Relaxed crystal structures

Y2PtAs2 (P63mc), relaxed in r2SCAN:
{"group": "P6_3mc", "cell": {"a": 4.239, "c": 14.271}, "sites": [["Y", "2b", "1/3", "2/3", 0], ["Y", "2b", "1/3", "2/3", 0.2686], ["Pt", "2a", 0, 0, 0.1248], ["As", "2a", 0, 0, 0.3851], ["As", "2b", "1/3", "2/3", 0.6425]]}

BaPtAs (P-6m2), relaxed in r2SCAN:
{"group": "P-6m2", "cell": {"a": 4.328, "c": 4.82}, "sites": [["Ba", "1a", 0, 0, 0], ["Pt", "1d", "1/3", "2/3", 0.5], ["As", "1f", "2/3", "1/3", 0.5]]}

PtZnAs (F-43m), relaxed in r2SCAN:
{"group": "F-43m", "cell": {"a": 5.959}, "sites": [["Zn", "4b", 0.5, 0.5, 0.5], ["Pt", "4c", 0.25, 0.25, 0.25], ["As", "4a", 0, 0, 0]]}

Pt3Ga5As (I-4m2), relaxed in PBEsol:
{"group": "I-4m2", "cell": {"a": 4.2, "c": 17.932}, "sites": [["Pt", "2a", 0, 0, 0], ["Pt", "4e", 0, 0, 0.3349], ["As", "2c", 0, 0.5, 0.25], ["Ga", "2d", 0, 0.5, 0.75], ["Ga", "4f", 0, 0.5, 0.0825], ["Ga", "4f", 0, 0.5, 0.5827]]}

YMg2Pt (Fm-3m), relaxed in r2SCAN:
{"group": "Fm-3m", "cell": {"a": 6.765}, "sites": [["Y", "4a", 0, 0, 0], ["Pt", "4b", 0.5, 0.5, 0.5], ["Mg", "8c", 0.25, 0.25, 0.25]]}

CaPtAs (P-6m2), relaxed in r2SCAN:
{"group": "P-6m2", "cell": {"a": 4.225, "c": 4.132}, "sites": [["Ca", "1a", 0, 0, 0], ["Pt", "1d", "1/3", "2/3", 0.5], ["As", "1f", "2/3", "1/3", 0.5]]}

YMg5Pt (P4/mmm), relaxed in PBEsol:
{"group": "P4/mmm", "cell": {"a": 4.564, "c": 7.532}, "sites": [["Y", "1a", 0, 0, 0], ["Pt", "1b", 0, 0, 0.5], ["Mg", "1c", 0.5, 0.5, 0], ["Mg", "4i", 0, 0.5, 0.3083]]}

YPt2In7 (I4/mmm), relaxed in r2SCAN:
{"group": "I4/mmm", "cell": {"a": 4.599, "c": 21.606}, "sites": [["Y", "2b", 0, 0, 0.5], ["Pt", "4e", 0, 0, 0.3261], ["In", "2a", 0, 0, 0], ["In", "4d", 0, 0.5, 0.25], ["In", "8g", 0, 0.5, 0.1058]]}

MgPtAs (F-43m), relaxed in PBEsol:
{"group": "F-43m", "cell": {"a": 6.046}, "sites": [["Mg", "4b", 0.5, 0.5, 0.5], ["Pt", "4c", 0.25, 0.25, 0.25], ["As", "4a", 0, 0, 0]]}

BaPtAs (P63/mmc), relaxed in r2SCAN:
{"group": "P6_3/mmc", "cell": {"a": 4.326, "c": 9.644}, "sites": [["Ba", "2a", 0, 0, 0], ["Pt", "2c", "1/3", "2/3", 0.25], ["As", "2d", "1/3", "2/3", 0.75]]}
